Relaxed structures from a DFT study of interstitial O in a stack of amorphous Al2O3 between Mo(110) electrodes with 6.2 more O per nm²

They can include metastable forms and reference structures, such as a clean host or a free molecule. Learned potentials proposed many of the starting structures, and made any amorphous part.

A periodic cell (Al66Mo80O114), relaxed in r2SCAN:
260
Lattice="10.3305 0 0 -0.961 10.8722 0 -0.2995 -0.2662 28.168" pbc="T T T"
Mo 9.371 3 0.009
Mo 8.795 5.848 0.036
Mo 3.425 9.95 0.04
Mo 6.889 1.124 0.103
Mo 4.248 1.691 0.073
Mo 1.043 5.304 0.075
Mo 0.816 10.61 0.081
Mo 3.582 7.273 0.18
Mo 2.64 3.509 2.092
Mo -0.448 9.589 2.126
Mo 7.271 10.189 2.128
Mo 2.931 0.743 2.168
Mo 0.287 1.422 2.232
Mo 7.935 2.036 2.218
Mo 5.308 2.759 2.212
Mo -0.012 4.1 2.245
Mo 7.687 4.807 2.184
Mo 5.064 5.481 2.232
Mo 2.423 6.178 2.205
Mo -0.219 6.907 2.217
Mo 7.457 7.546 2.175
Mo 4.848 8.194 2.192
Mo 4.629 10.848 2.229
Mo 2.174 8.903 2.281
Mo 3.986 1.93 4.25
Mo 9.394 0.387 4.414
Mo 1.461 2.432 4.427
Mo 3.883 4.495 4.423
Mo 1.231 5.178 4.438
Mo 6.3 6.502 4.422
Mo 1.007 7.881 4.419
Mo 8.686 8.557 4.436
Mo 0.758 10.575 4.438
Mo 6.825 1.044 4.468
Mo 9.161 3.129 4.459
Mo 6.544 3.772 4.45
Mo 8.922 5.826 4.47
Mo 3.653 7.21 4.462
Mo 6.076 9.204 4.483
Mo 3.442 9.887 4.465
O 4.923 0.809 5.618
Mo 2.683 3.431 6.642
Mo 7.518 7.532 6.644
Mo -0.418 9.579 6.608
Mo 2.98 0.678 6.719
Mo 0.318 1.404 6.661
Mo 8.021 2.008 6.745
Mo 5.389 2.685 6.696
Mo 0.032 4.101 6.704
Mo 7.718 4.782 6.685
Mo 5.076 5.41 6.65
Mo 2.444 6.132 6.664
Mo -0.211 6.853 6.715
Mo 2.242 8.815 6.742
Mo 4.894 8.1 6.752
Mo 7.304 10.214 6.765
Mo 4.82 10.68 7.115
Mo 8.849 5.945 8.769
Mo 6.163 6.181 8.825
Mo 1.003 7.976 8.815
Mo 9.705 0.473 8.894
Mo 4.24 1.611 8.913
Mo 1.617 2.357 8.898
Mo 9.249 3.304 8.908
Mo 6.66 3.578 8.916
Mo 3.972 4.208 8.86
Mo 1.351 5.117 8.861
Mo 8.757 8.75 8.91
Mo 0.933 10.556 8.859
Mo 6.076 8.718 9.023
Mo 3.585 7.049 9.086
Mo 3.586 9.66 9.081
Mo 6.96 1.037 9.184
O -0.286 4.984 10.144
O 7.554 7.348 10.08
O 2.629 1.093 10.241
O 1.743 6.657 10.245
O 7.183 10.281 10.176
O 5.025 0.33 10.341
O -0.013 2.15 10.286
O 2.331 3.848 10.259
O 4.602 5.654 10.277
O 4.584 8.448 10.591
O 6.549 4.177 10.964
Al 0.256 6.514 11.39
O 7.311 1.434 11.507
Al 3.707 0.36 11.649
Al 2.744 3.235 11.833
Al 8.188 -0.052 11.92
Al 5.306 5.113 11.855
Al 7.611 7.218 11.854
Al -0.065 2.149 12.062
Al 7.324 3.061 12.069
O 0.459 8.191 12.108
O 4.003 2.05 12.189
O 8.951 6.185 12.171
O 9.9 0.425 12.268
O 5.939 6.747 12.333
O 8.017 8.889 12.345
Al 4.633 8.108 12.438
O 1.303 10.454 12.419
O 9.015 3.338 12.546
Al -0.378 9.777 12.507
O 3.686 4.573 12.658
O 0.91 5.472 12.706
O 3.69 9.889 12.66
O 3.083 7.286 12.751
Al 2.026 8.809 12.842
O 1.417 2.717 12.899
O 6.081 3.796 13.315
Al 9.578 4.881 13.369
Al 2.497 5.752 13.412
O 6.589 10.523 13.616
Al 4.688 2.647 13.698
Al 7.77 9.291 14.095
Al 4.786 10.428 14.1
O 5.088 8.558 14.175
O 5.613 1.332 14.314
O -0.815 9.595 14.303
O 8.155 5.335 14.417
O 1.736 8.613 14.557
Al 1.732 3.189 14.762
O 0.075 4.063 14.809
O 3.375 2.454 14.887
Al 6.775 4.31 14.92
O 2.26 5.054 15.034
O 7.425 7.917 15.083
O 7.987 3.026 15.429
O -0.181 6.927 15.434
Al 0.17 8.7 15.498
O 5.894 5.828 15.65
Al 8.416 6.56 15.607
O 3.702 10.454 15.591
Al 5.629 7.684 15.673
Al 2.839 9.001 15.88
Al 4.678 1.444 15.974
O 5.557 3.364 16.083
Al 0.809 5.555 16.107
O 0.952 2.29 16.214
Al 9.601 3.15 16.248
O 3.902 7.687 16.346
O 1.382 9.278 16.822
Al 7.107 2.611 16.915
O 6.338 9.101 17.016
O 9.229 9.11 17.003
O 6.163 1.11 17.091
O -0.443 4.696 17.153
Al 5.571 4.934 17.224
O 8.104 6.637 17.329
O 1.714 6.384 17.435
O 3.473 1.359 17.467
O 8.765 2.111 17.589
Al 1.739 1.701 17.659
Al 7.794 8.339 17.678
O 7.117 4.214 17.799
Al 3.563 6.681 17.771
O 3.862 4.802 17.907
Al 5.693 10.487 17.91
Al 0.22 9.564 18.039
O 5.426 6.623 18.099
Al 8.673 5.226 18.49
O 1.14 0.328 18.617
O 4.179 9.905 18.591
Al 4.156 0.483 18.848
O 1.675 2.976 18.921
Al 1.118 6.809 19.065
Al 2.964 4.154 19.243
O 7.559 0.319 19.299
Al 8.479 1.938 19.323
O 2.955 7.574 19.265
O 0.318 8.525 19.433
O -0.53 6.34 19.493
O 7.577 8.192 19.477
Al 6.267 6.854 19.617
O 9.249 3.772 19.702
O 7.448 5.638 19.899
O 2.153 10.343 19.889
O 5.098 1.349 19.977
O 2.043 5.474 20.024
Al 0.439 3.058 20.187
Al 3.372 9.094 20.154
O -0.348 1.426 20.329
O 7.15 2.724 20.286
Al 9.172 7.851 20.371
Al 1.484 -0.1 20.461
O 3.791 3.507 20.653
O 4.923 6.634 20.743
Al 6.473 0.395 20.792
Al 7.726 4.287 20.937
Al 5.44 2.796 21.041
Al 3.151 6.547 20.958
O 4.746 9.647 21.154
O -0.841 9.827 21.279
O 2.6 8.096 21.668
Al 9.487 0.488 21.837
O 2.003 0.843 21.813
O 1.092 3.55 21.788
O 6.097 4.378 21.86
O 6.915 10.565 21.923
O 6.022 1.523 22.212
Al 2.879 3.799 22.208
O 9.058 7.535 22.167
O 8.856 4.712 22.277
O 8.9 2.118 22.443
O 3.435 5.487 22.403
Al 5.306 5.91 22.419
Al 5.865 9.195 22.453
O 6.253 7.488 22.672
Al -0.373 3.466 22.817
Al -0.999 9.159 23.11
Al 3.003 0.894 23.207
Al 7.362 1.945 23.225
O 3.667 2.592 23.223
Al 8.905 6.144 23.274
Al 2.202 8.545 23.324
O -0.133 0.133 23.474
O 2.832 10.178 23.647
O 0.503 8.576 23.85
O 5.345 9.233 24.163
O 7.082 3.317 24.296
O 0.022 5.795 24.261
O 5.135 5.887 24.309
O 7.919 8.997 24.31
O 0.141 3.025 24.397
O 7.596 6.147 24.433
Al 6.599 7.704 24.547
O 7.383 0.861 24.606
O 2.502 7.31 24.581
Al 0.476 1.263 24.736
O 2.204 1.313 24.75
O 2.553 4.335 24.848
Al 4.123 10.278 24.937
Al 3.48 5.875 25.029
Al 6.443 4.813 25.052
Al 3.529 2.684 25.151
Al 0.678 7.278 25.188
Al 7.526 10.512 25.233
O 4.838 1.147 25.267
Al 0.811 4.47 25.333
Al 6.292 2.155 25.481
O 5.116 3.58 25.741
O 9.904 0.433 25.989
O 1.178 5.994 26.433
O 6.576 7.765 26.436
O -0.39 8.099 26.432
O 4.118 9.457 26.485
O 4.044 5.923 26.742
O 0.313 3.521 26.828
O 7.013 5.015 26.8
O 7.29 2.333 26.937
O 2.949 2.665 26.933
O 6.747 10.431 26.893
Mo 8.367 7.965 27.869
Mo 5.869 6.396 27.958
Mo 5.668 8.954 27.97
Mo 9.354 0.286 28.07
Mo 3.786 4.281 28.13
Mo 0.67 7.567 28.143
Mo 1.3 2.217 28.153
Mo 6.197 3.578 28.161

A periodic cell (Al66Mo80O114), relaxed in r2SCAN:
260
Lattice="10.3305 0 0 -0.961 10.8722 0 -0.2995 -0.2662 28.168" pbc="T T T"
Mo 1.605 2.467 -0.002
Mo 9.375 2.99 0.018
Mo 8.799 5.846 0.026
Mo 3.408 9.925 0.031
Mo 6.889 1.136 0.095
Mo 4.254 1.691 0.081
Mo 1.049 5.294 0.093
Mo 0.824 10.624 0.086
Mo 3.572 7.261 0.17
Mo -0.455 9.583 2.123
Mo 7.268 10.192 2.114
Mo 2.942 0.73 2.193
Mo 0.295 1.424 2.237
Mo 7.957 2.043 2.183
Mo 5.317 2.743 2.223
Mo 2.685 3.46 2.156
Mo 0.005 4.112 2.245
Mo 7.695 4.815 2.178
Mo 5.069 5.463 2.233
Mo 2.428 6.166 2.206
Mo -0.223 6.908 2.219
Mo 7.453 7.545 2.166
Mo 4.836 8.19 2.183
Mo 4.622 10.845 2.225
Mo 2.157 8.895 2.267
Mo 9.424 0.403 4.407
Mo 6.804 1.066 4.365
Mo 4.102 1.74 4.414
Mo 1.498 2.437 4.43
Mo 6.556 3.795 4.427
Mo 3.883 4.473 4.412
Mo 1.235 5.176 4.449
Mo 6.289 6.513 4.408
Mo 0.984 7.877 4.409
Mo 8.652 8.584 4.435
Mo 3.411 9.891 4.449
Mo 0.745 10.575 4.435
Mo 9.175 3.148 4.455
Mo 8.916 5.852 4.47
Mo 3.626 7.185 4.451
Mo 6.035 9.205 4.454
O 6.723 1.048 6.372
Mo 5.337 2.712 6.562
Mo 2.713 3.417 6.647
Mo 5.067 5.432 6.619
Mo 7.474 7.585 6.632
Mo -0.487 9.591 6.614
Mo 2.919 0.69 6.681
Mo 0.322 1.433 6.66
Mo 0.094 4.176 6.693
Mo 7.713 4.845 6.707
Mo 2.444 6.149 6.654
Mo -0.249 6.877 6.724
Mo 4.841 8.103 6.732
Mo 2.15 8.813 6.699
Mo 8.192 2.258 6.819
Mo 7.197 10.29 6.787
Mo 4.432 10.615 6.969
Mo 3.955 4.226 8.846
Mo 8.82 5.983 8.757
Mo 6.134 6.18 8.804
Mo 0.978 8.004 8.815
Mo 9.691 0.519 8.892
Mo 4.284 1.583 8.892
Mo 1.592 2.388 8.916
Mo 9.301 3.325 8.92
Mo 1.357 5.135 8.869
Mo 8.679 8.822 8.894
Mo 0.899 10.559 8.857
Mo 6.582 3.444 8.98
Mo 6.032 8.765 8.973
Mo 3.56 7.053 9.081
Mo 3.501 9.65 9.083
Mo 6.867 1.141 9.416
O 7.516 7.366 10.058
O 2.65 1.114 10.213
O -0.284 5.065 10.153
O 1.735 6.685 10.243
O 7.249 10.245 10.17
O -0.001 2.163 10.318
O 2.346 3.858 10.266
O 4.601 5.658 10.263
O 5.023 0.314 10.364
O 4.571 8.446 10.578
O 6.586 4.215 10.969
Al 0.252 6.517 11.394
O 7.316 1.4 11.529
Al 3.698 0.369 11.65
Al 2.751 3.244 11.84
Al 5.306 5.124 11.845
Al 7.601 7.224 11.831
Al 8.221 -0.108 11.925
Al -0.055 2.146 12.086
Al 7.33 3.061 12.066
O 0.46 8.196 12.112
O 4.006 2.056 12.191
O 8.942 6.202 12.182
O 9.909 0.423 12.285
O 5.934 6.753 12.327
O 8.007 8.892 12.348
Al 4.627 8.111 12.425
O 1.304 10.464 12.425
O 9.015 3.333 12.548
Al -0.369 9.777 12.515
O 3.692 4.584 12.658
O 0.907 5.475 12.71
O 3.08 7.287 12.749
O 3.686 9.888 12.661
Al 2.03 8.812 12.843
O 1.427 2.72 12.909
O 6.086 3.782 13.309
Al 9.575 4.886 13.371
Al 2.496 5.755 13.414
O 6.595 10.517 13.623
Al 4.692 2.641 13.704
Al 7.77 9.281 14.108
Al 4.789 10.419 14.101
O 5.088 8.553 14.17
O 5.615 1.323 14.313
O -0.816 9.585 14.306
O 8.154 5.327 14.422
O 1.736 8.611 14.558
Al 1.737 3.19 14.769
O 0.075 4.06 14.809
O 3.378 2.451 14.89
Al 6.775 4.3 14.918
O 2.262 5.053 15.036
O 7.424 7.906 15.089
O 7.99 3.017 15.429
O -0.181 6.92 15.435
Al 0.171 8.692 15.501
O 5.891 5.819 15.647
Al 8.416 6.55 15.612
O 3.704 10.448 15.593
Al 5.627 7.675 15.668
Al 2.839 8.996 15.882
Al 4.68 1.436 15.976
O 5.559 3.357 16.079
Al 0.81 5.551 16.11
O 0.956 2.289 16.217
Al 9.602 3.146 16.25
O 3.901 7.68 16.345
O 1.382 9.271 16.824
Al 7.109 2.605 16.915
O 6.339 9.098 17.015
O 9.229 9.102 17.004
O 6.164 1.105 17.092
O -0.443 4.692 17.154
Al 5.572 4.928 17.223
O 8.103 6.63 17.332
O 1.714 6.38 17.438
O 3.474 1.354 17.469
O 8.767 2.107 17.59
Al 1.741 1.698 17.663
Al 7.792 8.333 17.679
O 7.117 4.208 17.798
Al 3.565 6.676 17.772
O 3.862 4.797 17.907
Al 5.695 10.482 17.911
Al 0.219 9.559 18.039
O 5.428 6.617 18.098
Al 8.675 5.221 18.494
O 1.142 0.322 18.618
O 4.181 9.901 18.591
Al 4.158 0.479 18.85
O 1.676 2.971 18.925
Al 1.12 6.807 19.068
Al 2.965 4.15 19.245
O 7.56 0.316 19.299
Al 8.481 1.934 19.324
O 2.956 7.57 19.265
O 0.321 8.525 19.436
O -0.529 6.341 19.495
O 7.577 8.188 19.478
Al 6.269 6.848 19.617
O 9.252 3.769 19.703
O 7.449 5.632 19.899
O 2.158 10.339 19.893
O 5.101 1.346 19.977
O 2.044 5.47 20.027
Al 0.44 3.051 20.192
Al 3.376 9.089 20.155
O -0.35 1.421 20.328
O 7.154 2.72 20.289
Al 9.174 7.852 20.375
Al 1.487 -0.114 20.461
O 3.793 3.504 20.654
O 4.923 6.628 20.741
Al 6.476 0.392 20.792
Al 7.729 4.283 20.94
Al 5.442 2.793 21.042
Al 3.152 6.542 20.961
O 4.75 9.642 21.153
O -0.842 9.818 21.278
O 2.603 8.092 21.671
Al 9.493 0.482 21.837
O 1.995 0.836 21.812
O 1.094 3.545 21.793
O 6.099 4.376 21.861
O 6.917 10.563 21.924
O 6.024 1.519 22.212
Al 2.881 3.795 22.21
O 9.063 7.528 22.17
O 8.861 4.706 22.278
O 8.907 2.111 22.447
O 3.439 5.483 22.406
Al 5.309 5.907 22.417
Al 5.87 9.19 22.451
O 6.259 7.483 22.664
Al -0.369 3.462 22.825
Al -0.998 9.151 23.116
Al 2.996 0.89 23.205
Al 7.367 1.936 23.224
O 3.664 2.584 23.221
Al 8.911 6.138 23.277
Al 2.205 8.54 23.328
O -0.13 0.124 23.474
O 2.832 10.177 23.644
O 0.505 8.569 23.854
O 5.339 9.223 24.157
O 7.092 3.311 24.292
O 0.026 5.787 24.267
O 5.141 5.897 24.311
O 7.914 8.99 24.309
O 0.14 3.02 24.407
O 7.6 6.141 24.432
Al 6.593 7.691 24.544
O 7.373 0.848 24.603
O 2.507 7.305 24.585
Al 0.474 1.256 24.738
O 2.202 1.308 24.751
O 2.555 4.33 24.847
Al 4.127 10.282 24.928
Al 6.447 4.808 25.048
Al 3.484 5.867 25.03
Al 3.528 2.678 25.152
Al 0.682 7.27 25.192
Al 7.52 10.503 25.234
O 4.834 1.147 25.273
Al 0.816 4.463 25.343
Al 6.29 2.155 25.474
O 5.115 3.579 25.721
O 9.899 0.423 25.986
O 1.186 5.989 26.441
O 6.569 7.756 26.433
O -0.397 8.083 26.43
O 4.12 9.477 26.483
O 4.046 5.903 26.745
O 0.329 3.513 26.841
O 7.015 5.015 26.799
O 7.295 2.333 26.923
O 2.949 2.661 26.938
O 6.749 10.424 26.896
Mo 8.359 7.957 27.866
Mo 5.862 6.391 27.958
Mo 5.652 8.945 27.962
Mo 9.355 0.285 28.066
Mo 3.801 4.257 28.138
Mo 0.664 7.559 28.142
Mo 6.206 3.57 28.16

A periodic cell (Al66Mo80O114), relaxed in r2SCAN:
260
Lattice="10.3305 0 0 -0.961 10.8722 0 -0.2995 -0.2662 28.168" pbc="T T T"
Mo 9.367 2.989 0.027
Mo 8.788 5.854 0.035
Mo 6.894 1.146 0.118
Mo 4.238 1.702 0.108
Mo 0.995 5.324 0.062
Mo 3.567 7.303 0.138
Mo 3.42 9.978 0.053
Mo 0.816 10.637 0.081
Mo 2.665 3.489 2.125
Mo 2.375 6.234 2.121
Mo -0.445 9.605 2.119
Mo 7.271 10.209 2.139
Mo 2.96 0.759 2.224
Mo 7.944 2.053 2.223
Mo 5.319 2.767 2.228
Mo -0.012 4.114 2.238
Mo 7.692 4.799 2.201
Mo 5.059 5.507 2.187
Mo -0.244 6.92 2.214
Mo 7.447 7.555 2.165
Mo 4.832 8.223 2.175
Mo 5.592 -0.001 2.257
Mo 0.303 1.43 2.252
Mo 2.152 8.926 2.256
Mo 3.734 4.692 4.222
Mo 9.427 0.396 4.422
Mo 1.492 2.44 4.438
Mo 1.206 5.201 4.431
Mo 6.295 6.533 4.392
Mo 3.636 7.239 4.431
Mo 0.992 7.902 4.402
Mo 8.679 8.577 4.442
Mo 6.843 1.049 4.493
Mo 4.145 1.74 4.452
Mo 9.176 3.135 4.462
Mo 6.542 3.759 4.463
Mo 8.905 5.838 4.47
Mo 6.065 9.239 4.458
Mo 3.438 9.932 4.471
Mo 0.771 10.592 4.465
O 4.656 3.516 5.527
Mo 5.085 5.458 6.62
Mo 2.433 6.168 6.645
Mo 7.499 7.562 6.623
Mo -0.425 9.59 6.626
Mo 0.332 1.422 6.673
Mo 2.713 3.423 6.66
Mo 0.073 4.119 6.706
Mo 7.742 4.804 6.697
Mo -0.225 6.863 6.721
Mo 4.88 8.125 6.706
Mo 2.226 8.85 6.722
Mo 2.996 0.668 6.751
Mo 8.061 2.029 6.753
Mo 7.272 10.235 6.772
Mo 4.702 10.79 6.813
Mo 5.575 2.556 7.002
Mo 8.838 5.965 8.771
Mo 6.131 6.187 8.757
Mo 0.983 7.981 8.816
Mo 9.72 0.495 8.89
Mo 4.282 1.58 8.937
Mo 1.649 2.375 8.897
Mo 9.274 3.315 8.931
Mo 3.976 4.243 8.883
Mo 1.391 5.136 8.861
Mo 8.751 8.77 8.919
Mo 0.931 10.543 8.918
Mo 6.762 3.548 9.039
Mo 6.05 8.788 8.964
Mo 3.563 9.686 8.998
Mo 3.566 7.076 9.071
Mo 6.949 1.047 9.274
O 7.515 7.385 10.047
O -0.269 5.002 10.131
O 1.739 6.677 10.249
O 7.201 10.256 10.176
O 5.046 0.304 10.34
O 2.618 1.114 10.29
O 0.008 2.162 10.293
O 2.346 3.852 10.266
O 4.627 5.686 10.26
O 4.563 8.466 10.552
O 6.552 4.178 11.021
Al 0.245 6.515 11.384
O 7.326 1.416 11.509
Al 3.72 0.343 11.648
Al 2.766 3.197 11.823
Al 7.601 7.226 11.82
Al 8.208 -0.084 11.924
Al 5.294 5.134 11.852
Al -0.052 2.145 12.066
Al 7.322 3.041 12.117
O 0.453 8.186 12.119
O 4.033 2.03 12.202
O 8.933 6.183 12.152
O 9.912 0.421 12.269
O 5.933 6.763 12.321
O 8.011 8.89 12.343
Al 4.626 8.123 12.414
O 1.316 10.441 12.427
Al -0.368 9.776 12.513
O 9.02 3.326 12.556
O 3.688 4.568 12.64
O 0.897 5.476 12.704
O 3.086 7.28 12.74
O 3.702 9.881 12.658
Al 2.025 8.793 12.846
O 1.432 2.712 12.9
O 6.083 3.776 13.347
Al 9.574 4.882 13.366
Al 2.494 5.741 13.395
O 6.597 10.519 13.622
Al 4.698 2.632 13.715
Al 7.772 9.28 14.1
Al 4.793 10.415 14.109
O 5.089 8.551 14.171
O 5.624 1.319 14.329
O -0.814 9.587 14.305
O 8.155 5.331 14.418
O 1.739 8.601 14.561
Al 1.739 3.186 14.761
O 0.078 4.062 14.809
O 3.38 2.447 14.894
Al 6.777 4.305 14.935
O 2.265 5.051 15.023
O 7.425 7.909 15.087
O 7.99 3.02 15.436
O -0.18 6.921 15.434
Al 0.171 8.692 15.501
Al 8.417 6.553 15.609
O 3.702 10.444 15.596
O 5.896 5.821 15.657
Al 5.628 7.676 15.668
Al 2.839 8.991 15.885
Al 4.681 1.432 15.984
O 5.56 3.356 16.098
Al 0.811 5.549 16.101
O 0.955 2.287 16.213
Al 9.604 3.145 16.25
O 3.905 7.679 16.348
O 1.382 9.272 16.824
Al 7.11 2.604 16.922
O 6.337 9.096 17.017
O 9.229 9.105 17.003
O 6.165 1.102 17.099
O -0.44 4.692 17.153
Al 5.572 4.927 17.232
O 8.105 6.632 17.331
O 1.715 6.378 17.432
O 3.472 1.352 17.47
O 8.769 2.105 17.593
Al 1.738 1.697 17.66
Al 7.793 8.334 17.677
O 7.122 4.21 17.802
Al 3.564 6.674 17.771
O 3.861 4.795 17.908
Al 5.694 10.479 17.916
Al 0.219 9.559 18.041
O 5.425 6.614 18.105
Al 8.674 5.22 18.49
O 1.135 0.324 18.615
O 4.178 9.899 18.595
Al 4.154 0.477 18.851
O 1.674 2.971 18.922
Al 1.119 6.804 19.062
Al 2.962 4.149 19.244
O 7.56 0.313 19.304
Al 8.481 1.931 19.326
O 2.953 7.569 19.264
O 0.315 8.518 19.433
O -0.528 6.333 19.493
O 7.576 8.188 19.476
Al 6.267 6.85 19.62
O 9.248 3.768 19.705
O 7.45 5.637 19.901
O 2.147 10.338 19.889
O 5.097 1.344 19.978
O 2.042 5.469 20.024
Al 0.439 3.057 20.189
Al 3.368 9.09 20.155
O -0.345 1.423 20.334
O 7.149 2.718 20.285
Al 9.17 7.841 20.369
Al 1.479 -0.095 20.463
O 3.789 3.502 20.654
O 4.922 6.631 20.747
Al 6.471 0.392 20.794
Al 7.726 4.281 20.935
Al 5.439 2.793 21.038
Al 3.15 6.542 20.958
O 4.74 9.645 21.158
O -0.842 9.829 21.281
O 2.598 8.093 21.665
Al 9.482 0.488 21.84
O 2.008 0.845 21.813
O 1.09 3.548 21.792
O 6.095 4.374 21.856
O 6.912 10.562 21.925
O 6.019 1.521 22.213
Al 2.878 3.793 22.209
O 9.05 7.532 22.166
O 8.85 4.709 22.278
O 8.893 2.12 22.443
O 3.43 5.483 22.405
Al 5.305 5.904 22.421
Al 5.859 9.195 22.457
O 6.242 7.488 22.682
Al -0.376 3.466 22.819
Al -1.001 9.16 23.104
Al 3.005 0.893 23.209
Al 7.355 1.953 23.227
O 3.666 2.591 23.229
Al 8.898 6.141 23.274
Al 2.199 8.544 23.319
O -0.134 0.136 23.473
O 2.83 10.175 23.649
O 0.5 8.573 23.84
O 5.348 9.242 24.169
O 7.065 3.321 24.301
O 0.018 5.785 24.257
O 5.128 5.865 24.304
O 7.918 9.003 24.306
O 0.134 3.021 24.4
O 7.591 6.151 24.438
Al 6.607 7.715 24.549
O 7.387 0.871 24.608
O 2.498 7.305 24.57
Al 0.474 1.26 24.738
O 2.203 1.308 24.753
O 2.549 4.326 24.853
Al 4.116 10.275 24.942
Al 3.472 5.867 25.011
Al 6.438 4.817 25.061
Al 3.524 2.673 25.161
Al 0.671 7.272 25.173
Al 7.524 10.517 25.232
O 4.838 1.147 25.266
Al 0.808 4.461 25.337
Al 6.291 2.153 25.489
O 5.11 3.576 25.77
O 9.906 0.427 25.991
O 1.178 5.998 26.426
O 6.577 7.781 26.436
O -0.422 8.085 26.397
O 4.111 9.456 26.49
O 4.033 5.926 26.726
O 0.325 3.508 26.835
O 7.006 5.029 26.808
O 7.293 2.342 26.939
O 2.942 2.656 26.944
O 6.742 10.448 26.895
Mo 8.364 7.979 27.861
Mo 5.852 6.415 27.95
Mo 5.659 8.974 27.964
Mo 9.353 0.28 28.071
Mo 3.799 4.28 28.099
Mo 0.643 7.598 28.115
Mo 1.293 2.197 28.165
Mo 6.185 3.576 28.163
